Relaxed surfaces of Mn2Cu2In3 (Pnma)

Miller indices refer to the conventional cell with roughly a = 7.5 Å, b = 5.3 Å, c = 13.0 Å. A slab's termination, or an adsorbate's site, needn't be the most stable one. Unless it was free, the lattice is the bulk crystal's, which may come from another functional.

A (001) slab (8 Cu, 12 In and 8 Mn atoms), relaxed in r2SCAN:
28
Lattice="5.3895 0 0 0 7.379 0 0 0 27.2879" pbc="T T F"
In 2.98 3.56 7.383
In 4.994 5.731 8.592
Mn 2.25 5.835 9.15
Mn 0.652 0.866 9.266
In 3.337 1.038 9.318
Cu 4.72 3.239 9.662
Cu 1.801 3.265 9.75
Mn 0.617 4.836 11.419
Cu 1.947 7.121 11.441
Cu 4.674 7.1 11.377
In 3.31 4.756 11.492
In 0.602 1.989 11.889
In 3.34 1.021 13.429
Mn 4.724 3.732 13.627
Mn 2.029 3.656 13.684
In 0.647 6.367 13.879
In 3.3 5.4 15.422
In 0.616 2.634 15.82
Cu 1.984 0.29 15.929
Cu 4.644 0.27 15.867
Mn 3.313 2.554 15.889
Cu 4.497 4.124 17.561
Cu 2.028 4.15 17.649
In 0.645 6.352 17.985
Mn 3.349 6.524 18.043
Mn 4.945 1.555 18.161
In 2.299 1.659 18.72
In 0.288 3.834 19.928

A (001) slab (8 Cu, 12 In and 8 Mn atoms, net moment 1 μB), relaxed in r2SCAN:
28
Lattice="5.3895 0 0 0 7.379 0 0 0 25.4282" pbc="T T F"
In 1.292 6.181 7.209
Mn 3.981 6.254 7.319
In 4.079 1.728 7.534
Cu 2.749 4.003 7.523
Cu 5.289 4.024 7.56
In 1.353 2.661 9.293
Mn 2.766 7.35 9.401
Mn 0.062 0.021 9.456
In 4.073 4.746 9.903
In 1.397 5.727 11.343
Mn 1.285 1.06 11.522
In 3.99 1.097 11.733
Cu 0.067 3.402 11.823
Cu 2.61 3.393 11.789
Cu 0.067 7.091 13.606
Cu 2.61 7.083 13.639
In 3.99 4.786 13.695
Mn 1.285 4.75 13.906
In 1.397 2.038 14.085
In 4.073 1.056 15.525
Mn 0.062 3.711 15.972
Mn 2.766 3.661 16.028
In 1.353 6.35 16.135
Cu 2.749 0.314 17.905
Cu 5.289 0.334 17.868
In 4.079 5.417 17.894
Mn 3.981 2.564 18.11
In 1.292 2.492 18.219

A (100) slab (16 Cu, 24 In and 16 Mn atoms), relaxed in r2SCAN:
56
Lattice="5.3895 0 0 0 12.887 0 0 0 29.0792" pbc="T T F"
Cu 1.863 2.088 7.717
Cu 4.425 2.126 7.715
In 3.214 9.702 8.176
In 3.299 12.665 8.233
Mn 0.471 8.432 8.322
In 3.204 4.467 8.474
Mn 3.185 7.112 8.991
In 0.586 11.129 9.035
Mn 3.118 2.101 9.873
In 0.436 2.406 9.922
In 0.478 6.123 9.855
Cu 1.798 8.678 10.534
Cu 4.568 8.698 10.571
Mn 1.92 0.027 10.889
Mn 4.637 12.874 10.868
Cu 1.899 4.246 11.147
Cu 4.392 4.267 11.166
In 3.202 6.678 11.905
In 3.143 10.581 11.942
Mn 0.429 10.809 11.862
In 3.287 1.836 12.572
In 0.579 8.306 12.886
In 0.415 4.11 13.473
Mn 3.086 4.376 13.505
In 0.53 0.229 13.581
Cu 4.588 10.609 14.247
Cu 1.779 10.677 14.216
Mn 4.585 6.484 14.516
Mn 1.89 6.399 14.593
Cu 4.473 2.207 14.896
Cu 1.894 2.276 14.866
In 3.225 12.656 15.533
Mn 0.392 8.508 15.603
In 3.11 8.772 15.638
In 3.273 4.576 16.222
In 0.593 11.046 16.541
In 0.448 2.3 17.17
In 0.506 6.206 17.203
Mn 3.124 2.076 17.255
Cu 1.697 8.616 17.944
Cu 4.594 8.637 17.963
Mn 1.943 0.008 18.245
Mn 4.615 12.855 18.225
Cu 1.872 4.186 18.537
Cu 4.493 4.204 18.573
In 3.131 10.476 19.19
Mn 0.424 10.781 19.24
In 3.172 6.76 19.255
In 3.281 1.749 20.083
Mn 0.49 5.769 20.117
In 0.509 8.414 20.636
Mn 3.165 4.448 20.784
In 0.605 0.216 20.881
In 0.518 3.18 20.934
Cu 1.731 10.754 21.398
Cu 4.557 10.793 21.396

A (101) slab (16 Cu, 24 In and 16 Mn atoms), relaxed in r2SCAN:
56
Lattice="5.3895 0 0 0 14.8501 0 0 0 25.6989" pbc="T T F"
In 1.48 4.404 7.17
In 4.155 2.695 7.267
Cu 0.07 6.877 7.518
Cu 2.707 6.893 7.52
Mn 3.94 12.637 7.521
In 4.146 9.218 7.692
In 1.24 12.848 7.667
Cu 2.736 0.134 7.887
Cu 5.185 0.159 7.894
In 1.458 8.664 9.098
Mn 2.738 11.169 9.442
Mn 0.033 11.091 9.484
Mn 1.313 5.958 9.557
Mn 2.754 3.606 9.703
Mn 0.118 3.663 9.664
In 4.017 6.088 9.697
Mn 3.946 1.351 9.791
In 1.271 1.108 9.922
In 4.083 13.498 10.243
Cu 2.611 7.385 11.498
Cu 0.089 7.457 11.454
Mn 1.248 9.949 11.487
In 3.958 9.77 11.655
In 1.355 12.718 11.783
Cu 2.737 0.226 12.047
In 4.13 2.871 12.042
Cu 5.291 0.199 12.068
In 1.414 4.841 12.147
In 4.109 6.343 13.552
Cu 2.596 10.985 13.631
In 1.435 8.312 13.657
Cu 0.042 10.957 13.652
In 4.05 13.315 13.917
In 1.264 1.414 14.044
Mn 3.943 1.235 14.213
Cu 2.783 3.726 14.245
Cu 5.306 3.798 14.201
In 1.389 12.536 15.456
In 3.966 10.076 15.777
Mn 1.251 9.833 15.908
In 1.322 5.096 16.002
Mn 2.813 7.52 16.036
Mn 0.059 7.577 15.996
Mn 4.008 5.226 16.143
Mn 2.728 0.093 16.215
Mn 0.044 0.015 16.257
In 4.153 2.52 16.601
Cu 0.041 11.05 17.812
Cu 2.49 11.024 17.806
In 1.451 1.965 18.007
In 3.934 13.185 18.032
Cu 0.012 4.29 18.179
Cu 2.765 4.307 18.181
Mn 1.245 13.396 18.178
In 1.46 8.488 18.433
In 4.175 6.78 18.529

A (103) slab (24 Cu, 36 In and 24 Mn atoms), relaxed in r2SCAN:
84
Lattice="5.3895 0 0 0 25.615 0 0 0 24.9251" pbc="T T F"
Mn 1.347 6.123 7.326
In 3.889 19.728 7.43
In 4.194 22.912 7.448
Mn 1.317 2.109 7.517
In 4.008 2.155 7.566
In 4.049 6.204 7.644
In 4.088 10.279 8.056
In 4.03 15.232 8.152
Cu 0.055 4.098 8.575
Cu 2.635 4.123 8.598
Mn 2.746 12.807 8.631
Mn 0.077 25.541 8.573
Cu 2.606 8.099 8.744
Mn 0.02 12.806 8.682
Mn 2.748 25.52 8.658
Cu 0.095 8.104 8.779
Cu 2.731 17.396 8.906
Cu 5.267 17.392 8.928
In 1.403 10.433 9.379
Cu 5.259 21.517 9.523
Cu 2.703 21.554 9.463
In 1.341 15.231 9.731
In 1.284 19.376 9.806
In 1.36 5.866 10.09
Mn 3.955 23.714 10.148
Mn 3.971 19.349 10.172
In 1.27 23.655 10.268
In 1.401 2.209 10.386
In 4.07 4.194 10.928
Mn 1.282 12.677 10.996
In 3.981 8.507 11.055
In 4.111 0.585 11.169
Mn 1.277 8.384 11.183
In 3.987 12.597 11.215
In 4.063 16.758 11.368
In 4.052 21.62 11.997
Cu 0.061 10.509 12.154
Cu 2.608 10.491 12.201
Cu 0.041 14.591 12.329
Cu 2.607 14.601 12.285
Mn 2.773 19.221 12.445
Mn 2.752 6.396 12.467
Mn 0.057 6.464 12.458
Mn 0.078 19.254 12.483
Cu 2.735 23.884 12.596
Cu 5.302 23.874 12.64
Cu 5.303 2.369 12.725
Cu 2.756 2.35 12.771
In 1.357 16.855 12.929
In 1.368 21.717 13.558
In 1.293 0.263 13.71
Mn 3.972 4.475 13.742
In 1.416 12.275 13.756
Mn 3.977 0.183 13.93
In 1.287 4.353 13.87
In 1.375 8.666 13.998
In 4.096 10.651 14.539
In 3.965 14.82 14.657
In 4.054 6.994 14.836
Mn 1.26 14.761 14.777
Mn 1.276 19.126 14.755
In 3.98 19.099 15.122
In 4.036 23.244 15.195
Cu 2.565 16.958 15.402
In 4.098 2.427 15.547
Cu 0.008 16.921 15.462
Cu 0.036 21.079 16.021
Cu 2.572 21.084 15.998
Cu 2.79 4.756 16.146
Mn 2.715 0.055 16.243
Cu 5.301 4.761 16.181
Mn 0.051 0.053 16.294
Cu 5.329 8.737 16.327
Mn 0.054 12.955 16.268
Cu 2.749 8.762 16.35
Mn 2.772 12.933 16.352
In 1.335 23.243 16.774
In 1.393 2.581 16.87
In 1.354 6.656 17.281
In 1.313 10.705 17.359
Mn 4.012 10.751 17.408
In 1.501 15.562 17.478
In 1.195 18.746 17.497
Mn 4.042 6.737 17.6
